Relaxed structures from a DFT study of Cu at the coincidence interface of Ir(111) with Ti-terminated TiN(111)

They can include metastable forms and reference structures, such as a clean host or a free molecule. Learned potentials proposed many of the starting structures, and made any amorphous part.

A periodic cell (CuIr95N39Ti52), relaxed in r2SCAN with the first 42 atoms held:
187
Lattice="10.8748 0 0 -5.4374 9.4178 0 5.4374 -3.1393 22.7769" pbc="T T T"
N 8.325 -2.415 18.509
N 11.258 -1.698 18.538
N 14.237 -1.001 18.509
N 6.295 -0.256 18.518
N 9.211 0.513 18.538
N 12.149 1.181 18.538
N 10.056 3.412 18.509
N 2.066 4.091 18.518
N 7.945 5.579 18.518
N -0.002 6.277 18.484
N 4.222 1.892 18.575
N 7.121 2.71 18.575
N 4.963 4.812 18.575
Ti 12.946 -2.128 19.702
Ti 5.066 -1.48 19.694
Ti 7.995 -0.733 19.702
Ti 10.873 -0.001 19.678
Ti 2.955 0.66 19.691
Ti 5.984 1.402 19.691
Ti 8.822 2.229 19.691
Ti 11.678 2.857 19.702
Ti 3.658 3.531 19.691
Ti 6.664 4.481 19.691
Ti 9.62 5.127 19.694
Ti 1.621 5.767 19.694
Ti 4.53 6.526 19.691
Ir 9.544 -0.803 21.832
Ir 12.232 -0.751 21.832
Ir 10.843 1.551 21.832
Ir -0.002 6.277 21.841
Ir 4.015 -0.765 21.875
Ir 6.721 -0.771 21.879
Ir 8.104 1.493 21.891
Ir 2.676 1.65 21.891
Ir 9.526 3.86 21.875
Ir 1.407 3.979 21.879
Ir 8.178 6.206 21.879
Ir 2.766 6.319 21.875
Ir 5.526 6.272 21.891
Ir 5.365 1.597 22.014
Ir 6.806 3.848 22.014
Ir 4.136 3.97 22.014
Ir -0.026 1.566 1.388
Ir 2.701 1.572 1.368
Ir 5.457 1.572 1.368
Ir 8.158 1.559 1.368
Ir -1.408 3.925 1.406
Ir 1.318 3.899 1.4
Ir 4.064 3.904 1.368
Ir 6.779 3.945 1.368
Ir 2.738 6.242 1.406
Ir -2.726 6.325 1.401
Ir -0.004 6.28 1.445
Ir 5.441 6.291 1.37
Ir 1.396 8.614 1.4
Ir 4.089 8.619 1.388
Ir -4.077 8.656 1.388
Ir -1.342 8.672 1.405
Ir 1.349 0.796 3.588
Ir 4.078 0.803 3.6
Ir 6.794 0.786 3.598
Ir 9.506 0.779 3.59
Ir -0.025 3.134 3.606
Ir 2.711 3.141 3.598
Ir 5.433 3.142 3.594
Ir 8.136 3.137 3.601
Ir -1.372 5.501 3.614
Ir 1.355 5.486 3.613
Ir 4.085 5.484 3.6
Ir 6.792 5.498 3.597
Ir 2.731 7.837 3.605
Ir -2.722 7.873 3.606
Ir 0.002 7.857 3.612
Ir 5.441 7.851 3.589
Ir 2.715 0.004 5.815
Ir 5.449 0.003 5.816
Ir 8.165 0.005 5.814
Ir 10.869 0.004 5.816
Ir 1.348 2.347 5.815
Ir 4.078 2.352 5.823
Ir 6.795 2.366 5.821
Ir 9.509 2.361 5.816
Ir -0.012 4.702 5.809
Ir 2.706 4.697 5.816
Ir 5.424 4.712 5.822
Ir 8.142 4.729 5.817
Ir -1.372 7.079 5.808
Ir 1.366 7.067 5.807
Ir 4.071 7.066 5.815
Ir 6.783 7.079 5.815
Cu -0.011 6.285 7.914
Ir 6.837 -0.756 8.005
Ir 9.523 -0.801 8.041
Ir 12.241 -0.758 8.042
Ir 4.098 -0.738 8.005
Ir 2.729 1.571 8.044
Ir 5.455 1.583 8.038
Ir 8.146 1.593 8.042
Ir 10.844 1.576 8.042
Ir 1.35 3.879 8.008
Ir 4.067 3.904 8.038
Ir 6.772 3.946 8.039
Ir 9.463 3.934 8.006
Ir 2.732 6.242 8.002
Ir 5.416 6.271 8.041
Ir 8.104 6.311 8.007
Ir 1.258 5.493 10.121
Ir -1.336 5.583 10.13
Ir 0.045 7.785 10.122
Ir 4.141 0.778 10.317
Ir 6.851 0.776 10.324
Ir 9.509 0.76 10.346
Ir 2.668 3.104 10.327
Ir 5.431 3.146 10.348
Ir -0.086 3.166 10.287
Ir 8.126 3.215 10.316
Ir 4.017 5.448 10.314
Ir 6.766 5.559 10.328
Ir 2.729 7.778 10.281
Ir -2.669 7.914 10.29
Ir 5.457 7.872 10.348
Ir 1.325 0.807 10.35
Ti 4.896 -1.392 12.461
Ti 7.924 -0.67 12.496
Ti 10.873 -0.008 12.506
Ti 2.876 0.729 12.486
Ti 5.805 1.474 12.497
Ti 8.795 2.12 12.484
Ti 0.897 2.879 12.497
Ti 3.814 3.639 12.497
Ti 6.689 4.284 12.498
Ti 9.626 4.924 12.46
Ti 1.795 5.856 12.457
Ti 4.639 6.548 12.485
Ti 7.489 7.188 12.496
N 9.598 -1.19 13.645
N 12.535 -0.518 13.647
N 10.484 1.69 13.646
N 0.463 4.597 13.589
N -1.682 6.709 13.59
N 1.22 7.508 13.586
N 4.578 0.249 13.666
N 7.508 0.992 13.678
N 2.544 2.409 13.678
N 5.436 3.135 13.707
N 8.363 3.834 13.666
N 3.369 5.318 13.667
N 6.256 6.001 13.68
Ti 3.334 -0.982 14.849
Ti 6.262 -0.242 14.84
Ti 10.051 3.373 14.849
Ti 2.099 4.107 14.843
Ti 7.947 5.539 14.842
Ti 0 6.272 14.78
Ti 2.924 7.013 14.847
Ti 11.277 -1.701 14.869
Ti 9.201 0.495 14.868
Ti 12.14 1.193 14.869
Ti 4.187 1.921 14.863
Ti 7.112 2.661 14.861
Ti 5.01 4.824 14.863
N 12.958 -2.189 16.084
N 5.016 -1.46 16.067
N 7.938 -0.717 16.083
N 10.873 -0.004 16.093
N 2.933 0.706 16.098
N 5.858 1.447 16.11
N 8.791 2.183 16.098
N 11.724 2.895 16.084
N 3.763 3.615 16.111
N 6.687 4.345 16.111
N 9.626 5.069 16.067
N 1.667 5.797 16.067
N 4.583 6.517 16.098
Ti 6.683 -1.93 17.32
Ti 9.604 -1.201 17.315
Ti 12.546 -0.502 17.316
Ti 4.609 0.23 17.34
Ti 7.541 0.974 17.33
Ti 10.469 1.695 17.315
Ti 2.508 2.395 17.331
Ti 8.366 3.874 17.34
Ti 0.424 4.589 17.321
Ti 3.333 5.305 17.34
Ti 6.258 6.042 17.33
Ti 9.2 6.748 17.322
Ti 5.436 3.137 17.378

A periodic cell (CuIr95N39Ti52), relaxed in r2SCAN with the first 42 atoms held:
187
Lattice="10.8748 0 0 -5.4374 9.4178 0 5.4374 -3.1393 22.7769" pbc="T T T"
N 8.325 -2.415 18.509
N 11.258 -1.698 18.538
N 14.237 -1.001 18.509
N 6.295 -0.256 18.518
N 9.211 0.513 18.538
N 12.149 1.181 18.538
N 10.056 3.412 18.509
N 2.066 4.091 18.518
N 7.945 5.579 18.518
N -0.002 6.277 18.484
N 4.222 1.892 18.575
N 7.121 2.71 18.575
N 4.963 4.812 18.575
Ti 12.946 -2.128 19.702
Ti 5.066 -1.48 19.694
Ti 7.995 -0.733 19.702
Ti 10.873 -0.001 19.678
Ti 2.955 0.66 19.691
Ti 5.984 1.402 19.691
Ti 8.822 2.229 19.691
Ti 11.678 2.857 19.702
Ti 3.658 3.531 19.691
Ti 6.664 4.481 19.691
Ti 9.62 5.127 19.694
Ti 1.621 5.767 19.694
Ti 4.53 6.526 19.691
Ir 9.544 -0.803 21.832
Ir 12.232 -0.751 21.832
Ir 10.843 1.551 21.832
Ir -0.002 6.277 21.841
Ir 4.015 -0.765 21.875
Ir 6.721 -0.771 21.879
Ir 8.104 1.493 21.891
Ir 2.676 1.65 21.891
Ir 9.526 3.86 21.875
Ir 1.407 3.979 21.879
Ir 8.178 6.206 21.879
Ir 2.766 6.319 21.875
Ir 5.526 6.272 21.891
Ir 5.365 1.597 22.014
Ir 6.806 3.848 22.014
Ir 4.136 3.97 22.014
Ir -0.022 1.554 1.389
Ir 2.698 1.568 1.368
Ir 5.455 1.569 1.366
Ir 8.153 1.552 1.375
Ir -1.407 3.928 1.413
Ir 1.316 3.896 1.4
Ir 4.06 3.899 1.368
Ir 6.775 3.942 1.366
Ir 2.735 6.239 1.407
Ir -2.729 6.323 1.4
Ir -0.005 6.276 1.442
Ir 5.439 6.289 1.369
Ir 1.394 8.61 1.399
Ir 4.093 8.617 1.381
Ir -4.083 8.655 1.38
Ir -1.345 8.668 1.407
Ir 1.347 0.79 3.599
Ir 4.074 0.795 3.602
Ir 6.794 0.782 3.596
Ir 9.502 0.774 3.591
Ir -0.028 3.128 3.6
Ir 2.709 3.133 3.598
Ir 5.428 3.135 3.595
Ir 8.13 3.131 3.599
Ir -1.38 5.493 3.614
Ir 1.355 5.48 3.612
Ir 4.081 5.479 3.599
Ir 6.786 5.494 3.596
Ir 2.725 7.833 3.6
Ir 5.437 7.844 3.592
Ir -2.724 7.868 3.599
Ir -0.003 7.857 3.61
Ir 2.71 -0.002 5.813
Ir 5.441 0.002 5.821
Ir 8.156 0.003 5.812
Ir 10.866 -0.001 5.817
Ir 1.345 2.333 5.816
Ir 4.071 2.332 5.83
Ir 6.788 2.353 5.821
Ir 9.499 2.353 5.816
Ir -0.024 4.699 5.801
Ir 2.706 4.685 5.814
Ir 5.418 4.705 5.82
Ir 8.131 4.72 5.81
Ir -1.373 7.07 5.801
Ir 1.352 7.063 5.806
Ir 4.067 7.058 5.816
Ir 6.782 7.077 5.814
Cu 4.094 -0.758 7.989
Ir 6.84 -0.789 8.003
Ir 9.513 -0.806 8.042
Ir 12.214 -0.77 8.038
Ir 2.713 1.574 8.046
Ir 5.449 1.59 8.031
Ir 8.132 1.577 8.043
Ir 10.841 1.565 8.042
Ir 1.325 3.885 8.006
Ir 4.063 3.891 8.037
Ir 6.763 3.935 8.029
Ir 9.46 3.945 8.01
Ir 2.704 6.232 8.012
Ir -0.008 6.267 7.969
Ir 5.415 6.266 8.045
Ir 8.111 6.302 7.997
Ir 0.028 7.842 10.145
Ir 1.285 5.447 10.18
Ir -1.387 5.583 10.171
Ir 4.146 0.748 10.32
Ir 1.328 0.793 10.344
Ir 6.833 0.755 10.302
Ir 9.504 0.75 10.349
Ir -0.1 3.144 10.292
Ir 2.659 3.103 10.322
Ir 8.118 3.206 10.302
Ir 4.012 5.441 10.303
Ir 6.767 5.556 10.309
Ir 2.745 7.768 10.298
Ir -2.657 7.932 10.256
Ir 5.425 3.146 10.354
Ir 5.451 7.864 10.36
Ti 4.895 -1.405 12.476
Ti 7.928 -0.663 12.495
Ti 10.875 -0.004 12.507
Ti 2.881 0.735 12.484
Ti 5.809 1.481 12.49
Ti 8.806 2.128 12.48
Ti 0.906 2.89 12.493
Ti 3.817 3.65 12.493
Ti 6.694 4.288 12.491
Ti 9.652 4.937 12.491
Ti 1.786 5.876 12.493
Ti 4.638 6.553 12.484
Ti 7.494 7.191 12.458
N 9.602 -1.186 13.645
N 12.538 -0.516 13.639
N 10.491 1.696 13.646
N 0.476 4.603 13.611
N -1.684 6.708 13.602
N 1.217 7.522 13.6
N 4.579 0.254 13.661
N 7.512 0.999 13.672
N 2.548 2.414 13.677
N 5.439 3.14 13.701
N 8.369 3.838 13.662
N 3.374 5.325 13.67
N 6.264 6.007 13.669
Ti 3.334 -0.982 14.844
Ti 6.264 -0.233 14.84
Ti 2.105 4.11 14.846
Ti 7.946 5.543 14.836
Ti 0.002 6.279 14.803
Ti 11.284 -1.699 14.862
Ti 9.204 0.499 14.867
Ti 12.143 1.198 14.868
Ti 4.19 1.925 14.861
Ti 7.115 2.667 14.859
Ti 10.055 3.374 14.853
Ti 5.013 4.826 14.861
Ti 2.932 7.019 14.855
N 12.959 -2.186 16.083
N 5.016 -1.454 16.07
N 7.94 -0.712 16.084
N 10.875 -0.002 16.09
N 2.935 0.708 16.096
N 5.86 1.451 16.11
N 8.792 2.185 16.097
N 11.726 2.896 16.086
N 3.768 3.616 16.111
N 6.689 4.347 16.11
N 9.625 5.071 16.071
N 1.671 5.8 16.072
N 4.588 6.52 16.098
Ti 6.685 -1.927 17.322
Ti 9.607 -1.2 17.315
Ti 12.546 -0.501 17.315
Ti 4.609 0.23 17.339
Ti 7.543 0.976 17.33
Ti 10.47 1.695 17.316
Ti 2.51 2.395 17.331
Ti 8.367 3.876 17.34
Ti 0.426 4.588 17.324
Ti 3.334 5.306 17.34
Ti 6.257 6.042 17.328
Ti 9.198 6.75 17.323
Ti 5.437 3.138 17.377

A periodic cell (CuIr95N39Ti52), relaxed in r2SCAN with the first 42 atoms held:
187
Lattice="10.8748 0 0 -5.4374 9.4178 0 5.4374 -3.1393 22.7769" pbc="T T T"
N 8.325 -2.415 18.509
N 11.258 -1.698 18.538
N 14.237 -1.001 18.509
N 6.295 -0.256 18.518
N 9.211 0.513 18.538
N 12.149 1.181 18.538
N 10.056 3.412 18.509
N 2.066 4.091 18.518
N 7.945 5.579 18.518
N -0.002 6.277 18.484
N 4.222 1.892 18.575
N 7.121 2.71 18.575
N 4.963 4.812 18.575
Ti 12.946 -2.128 19.702
Ti 5.066 -1.48 19.694
Ti 7.995 -0.733 19.702
Ti 10.873 -0.001 19.678
Ti 2.955 0.66 19.691
Ti 5.984 1.402 19.691
Ti 8.822 2.229 19.691
Ti 11.678 2.857 19.702
Ti 3.658 3.531 19.691
Ti 6.664 4.481 19.691
Ti 9.62 5.127 19.694
Ti 1.621 5.767 19.694
Ti 4.53 6.526 19.691
Ir 9.544 -0.803 21.832
Ir 12.232 -0.751 21.832
Ir 10.843 1.551 21.832
Ir -0.002 6.277 21.841
Ir 4.015 -0.765 21.875
Ir 6.721 -0.771 21.879
Ir 8.104 1.493 21.891
Ir 2.676 1.65 21.891
Ir 9.526 3.86 21.875
Ir 1.407 3.979 21.879
Ir 8.178 6.206 21.879
Ir 2.766 6.319 21.875
Ir 5.526 6.272 21.891
Ir 5.365 1.597 22.014
Ir 6.806 3.848 22.014
Ir 4.136 3.97 22.014
Ir -0.022 1.557 1.38
Ir 2.705 1.568 1.367
Ir 5.462 1.57 1.367
Ir 8.164 1.555 1.369
Ir -1.403 3.921 1.406
Ir 1.321 3.896 1.402
Ir 4.067 3.9 1.366
Ir 6.783 3.941 1.367
Ir 2.74 6.24 1.405
Ir -2.717 6.32 1.409
Ir 0.001 6.278 1.442
Ir 5.439 6.287 1.378
Ir 1.401 8.612 1.4
Ir 4.097 8.62 1.381
Ir -4.078 8.661 1.387
Ir -1.336 8.67 1.406
Ir 1.358 0.792 3.598
Ir 4.084 0.801 3.601
Ir 6.803 0.783 3.597
Ir 9.513 0.778 3.595
Ir -0.015 3.133 3.604
Ir 2.715 3.137 3.597
Ir 5.438 3.137 3.595
Ir 8.143 3.132 3.601
Ir -1.372 5.498 3.612
Ir 1.364 5.478 3.609
Ir 4.093 5.481 3.6
Ir 6.797 5.496 3.596
Ir 2.736 7.834 3.6
Ir 5.447 7.848 3.593
Ir -2.716 7.871 3.598
Ir 0.011 7.856 3.611
Ir 2.721 0.006 5.82
Ir 5.459 0.007 5.812
Ir 8.176 0.004 5.813
Ir 10.882 0.003 5.82
Ir 1.36 2.345 5.82
Ir 4.077 2.351 5.827
Ir 6.804 2.361 5.822
Ir 9.525 2.361 5.823
Ir -0.005 4.703 5.804
Ir 2.721 4.692 5.808
Ir 5.43 4.71 5.818
Ir 8.146 4.721 5.812
Ir -1.36 7.069 5.802
Ir 1.374 7.051 5.805
Ir 4.083 7.055 5.814
Ir 6.789 7.075 5.816
Ir 4.12 -0.763 8.013
Ir 6.841 -0.791 8.01
Ir 9.532 -0.81 8.041
Ir 12.249 -0.758 8.043
Ir 2.754 1.552 8.047
Ir 5.46 1.576 8.036
Ir 8.156 1.584 8.044
Ir 10.848 1.556 8.047
Cu 1.334 3.855 7.982
Ir 4.089 3.896 8.028
Ir 6.776 3.935 8.03
Ir 9.467 3.94 8.012
Ir 2.727 6.235 8.002
Ir -0.004 6.292 7.964
Ir 5.433 6.261 8.039
Ir 8.142 6.311 8.006
Ir 1.306 5.371 10.124
Ir -1.357 5.55 10.174
Ir 0.081 7.804 10.187
Ir 4.164 0.753 10.32
Ir 6.859 0.76 10.305
Ir -0.097 3.135 10.315
Ir 2.659 3.109 10.301
Ir 8.126 3.199 10.303
Ir 4.02 5.431 10.292
Ir 6.787 5.55 10.309
Ir 2.757 7.758 10.295
Ir -2.665 7.913 10.291
Ir 9.509 0.733 10.354
Ir 1.332 0.807 10.351
Ir 5.437 3.13 10.353
Ir 5.47 7.863 10.35
Ti 1.767 5.896 12.45
Ti 4.885 -1.407 12.497
Ti 7.913 -0.664 12.492
Ti 10.87 -0.007 12.507
Ti 2.876 0.726 12.484
Ti 5.801 1.473 12.495
Ti 8.799 2.125 12.479
Ti 0.895 2.891 12.494
Ti 3.806 3.636 12.475
Ti 6.685 4.284 12.492
Ti 9.633 4.943 12.503
Ti 4.628 6.55 12.478
Ti 7.482 7.186 12.495
N 9.593 -1.187 13.642
N 12.531 -0.517 13.647
N 10.485 1.694 13.645
N 0.466 4.606 13.6
N -1.692 6.706 13.611
N 1.21 7.521 13.607
N 4.572 0.254 13.671
N 7.507 0.996 13.673
N 2.542 2.411 13.669
N 5.43 3.136 13.699
N 8.36 3.834 13.666
N 3.354 5.325 13.651
N 6.248 6 13.673
Ti 6.26 -0.232 14.845
Ti 2.098 4.114 14.834
Ti 7.937 5.538 14.846
Ti 0 6.276 14.805
Ti 2.922 7.018 14.846
Ti 11.273 -1.701 14.867
Ti 3.327 -0.981 14.854
Ti 9.197 0.497 14.869
Ti 12.138 1.194 14.869
Ti 4.184 1.927 14.861
Ti 7.11 2.664 14.858
Ti 10.049 3.371 14.853
Ti 5.004 4.826 14.855
N 12.953 -2.188 16.087
N 5.013 -1.455 16.073
N 7.937 -0.715 16.084
N 10.871 -0.003 16.091
N 2.93 0.71 16.098
N 5.855 1.451 16.111
N 8.788 2.184 16.097
N 11.724 2.897 16.084
N 3.761 3.617 16.108
N 6.681 4.345 16.11
N 9.622 5.069 16.073
N 1.667 5.798 16.069
N 4.58 6.518 16.095
Ti 6.683 -1.927 17.322
Ti 9.604 -1.2 17.315
Ti 12.543 -0.501 17.317
Ti 4.608 0.23 17.342
Ti 7.541 0.976 17.332
Ti 10.468 1.696 17.315
Ti 2.507 2.396 17.33
Ti 8.365 3.875 17.341
Ti 0.425 4.587 17.323
Ti 3.331 5.305 17.336
Ti 6.254 6.042 17.33
Ti 9.197 6.75 17.326
Ti 5.435 3.138 17.375

A periodic cell (CuIr95N39Ti52), relaxed in r2SCAN with the first 42 atoms held:
187
Lattice="10.8748 0 0 -5.4374 9.4178 0 5.4374 -3.1393 22.7769" pbc="T T T"
N 8.325 -2.415 18.509
N 11.258 -1.698 18.538
N 14.237 -1.001 18.509
N 6.295 -0.256 18.518
N 9.211 0.513 18.538
N 12.149 1.181 18.538
N 10.056 3.412 18.509
N 2.066 4.091 18.518
N 7.945 5.579 18.518
N -0.002 6.277 18.484
N 4.222 1.892 18.575
N 7.121 2.71 18.575
N 4.963 4.812 18.575
Ti 12.946 -2.128 19.702
Ti 5.066 -1.48 19.694
Ti 7.995 -0.733 19.702
Ti 10.873 -0.001 19.678
Ti 2.955 0.66 19.691
Ti 5.984 1.402 19.691
Ti 8.822 2.229 19.691
Ti 11.678 2.857 19.702
Ti 3.658 3.531 19.691
Ti 6.664 4.481 19.691
Ti 9.62 5.127 19.694
Ti 1.621 5.767 19.694
Ti 4.53 6.526 19.691
Ir 9.544 -0.803 21.832
Ir 12.232 -0.751 21.832
Ir 10.843 1.551 21.832
Ir -0.002 6.277 21.841
Ir 4.015 -0.765 21.875
Ir 6.721 -0.771 21.879
Ir 8.104 1.493 21.891
Ir 2.676 1.65 21.891
Ir 9.526 3.86 21.875
Ir 1.407 3.979 21.879
Ir 8.178 6.206 21.879
Ir 2.766 6.319 21.875
Ir 5.526 6.272 21.891
Ir 5.365 1.597 22.014
Ir 6.806 3.848 22.014
Ir 4.136 3.97 22.014
Ir -0.028 1.559 1.38
Ir 2.697 1.57 1.365
Ir 5.456 1.571 1.369
Ir 8.158 1.557 1.366
Ir -1.414 3.921 1.412
Ir 1.321 3.896 1.409
Ir 4.062 3.903 1.366
Ir 6.777 3.946 1.365
Ir 2.736 6.243 1.406
Ir -2.73 6.326 1.399
Ir -0.005 6.288 1.449
Ir 5.439 6.292 1.369
Ir 1.396 8.614 1.399
Ir 4.092 8.621 1.381
Ir -4.083 8.66 1.38
Ir -1.345 8.671 1.404
Ir 1.347 0.795 3.591
Ir 4.076 0.804 3.596
Ir 6.789 0.788 3.596
Ir 9.501 0.779 3.593
Ir -0.029 3.133 3.601
Ir 2.706 3.14 3.596
Ir 5.429 3.138 3.594
Ir 8.132 3.139 3.601
Ir -1.381 5.499 3.61
Ir 1.354 5.483 3.61
Ir 4.083 5.484 3.599
Ir 6.786 5.498 3.596
Ir 2.728 7.839 3.6
Ir -2.726 7.873 3.6
Ir 0.001 7.858 3.611
Ir 5.438 7.85 3.592
Ir 2.719 0.013 5.817
Ir 5.443 0.016 5.811
Ir 8.153 0.014 5.817
Ir 10.865 0.005 5.817
Ir 1.349 2.347 5.811
Ir 4.073 2.35 5.816
Ir 6.784 2.358 5.828
Ir 9.495 2.36 5.816
Ir -0.02 4.704 5.805
Ir 2.707 4.688 5.809
Ir 5.419 4.7 5.826
Ir 8.128 4.719 5.812
Ir -1.371 7.082 5.8
Ir 1.355 7.065 5.797
Ir 4.069 7.064 5.815
Ir 6.775 7.078 5.811
Ir 4.096 -0.756 8.003
Ir 6.831 -0.787 8
Ir 9.516 -0.798 8.044
Ir 12.238 -0.757 8.045
Ir 2.718 1.576 8.036
Cu 5.457 1.586 8.042
Ir 8.146 1.581 8.044
Ir 10.843 1.575 8.043
Ir 1.33 3.894 8.004
Ir 4.065 3.911 8.027
Ir 6.767 3.948 8.027
Ir 9.458 3.946 8.011
Ir 2.711 6.237 8.006
Ir -0.014 6.291 7.967
Ir 5.416 6.265 8.046
Ir 8.121 6.318 8.002
Ir 1.284 5.461 10.172
Ir -1.388 5.578 10.173
Ir 0.05 7.844 10.161
Ir 4.155 0.802 10.294
Ir 6.845 0.757 10.339
Ir 2.672 3.106 10.298
Ir -0.101 3.151 10.291
Ir 8.113 3.206 10.296
Ir 4.015 5.448 10.31
Ir 6.772 5.567 10.319
Ir 2.744 7.774 10.286
Ir -2.681 7.94 10.297
Ir 5.455 7.874 10.342
Ir 1.319 0.812 10.359
Ir 9.509 0.754 10.352
Ir 5.433 3.137 10.363
Ti 4.902 -1.421 12.497
Ti 7.924 -0.659 12.489
Ti 10.879 -0.005 12.506
Ti 2.89 0.719 12.462
Ti 5.807 1.478 12.49
Ti 8.803 2.125 12.482
Ti 0.906 2.883 12.492
Ti 3.817 3.643 12.493
Ti 6.69 4.285 12.489
Ti 9.652 4.933 12.492
Ti 1.785 5.871 12.494
Ti 4.64 6.549 12.484
Ti 7.496 7.18 12.491
N 9.601 -1.186 13.644
N 12.541 -0.519 13.643
N 10.491 1.693 13.644
N 0.477 4.597 13.611
N -1.683 6.701 13.611
N 1.221 7.518 13.605
N 4.581 0.244 13.659
N 7.514 0.996 13.676
N 2.55 2.404 13.667
N 5.438 3.138 13.701
N 8.367 3.835 13.663
N 3.374 5.321 13.671
N 6.258 6.001 13.678
Ti 6.265 -0.234 14.839
Ti 2.106 4.105 14.846
Ti 7.948 5.537 14.842
Ti 0.004 6.272 14.808
Ti 11.278 -1.7 14.87
Ti 3.333 -0.981 14.852
Ti 9.207 0.497 14.869
Ti 12.145 1.195 14.864
Ti 4.189 1.917 14.856
Ti 7.114 2.664 14.859
Ti 10.056 3.37 14.853
Ti 5.012 4.824 14.863
Ti 2.928 7.018 14.85
N 12.958 -2.189 16.086
N 5.017 -1.457 16.072
N 7.941 -0.714 16.085
N 10.876 -0.003 16.091
N 2.935 0.707 16.097
N 5.859 1.45 16.11
N 8.792 2.183 16.098
N 11.727 2.894 16.084
N 3.767 3.613 16.11
N 6.688 4.345 16.111
N 9.626 5.067 16.073
N 1.672 5.796 16.073
N 4.586 6.519 16.099
Ti 6.685 -1.929 17.325
Ti 9.607 -1.2 17.317
Ti 12.545 -0.501 17.314
Ti 4.611 0.23 17.339
Ti 7.541 0.976 17.33
Ti 10.471 1.694 17.315
Ti 2.51 2.394 17.329
Ti 8.367 3.875 17.341
Ti 0.426 4.587 17.324
Ti 3.333 5.306 17.34
Ti 6.258 6.042 17.331
Ti 9.198 6.749 17.326
Ti 5.436 3.136 17.377
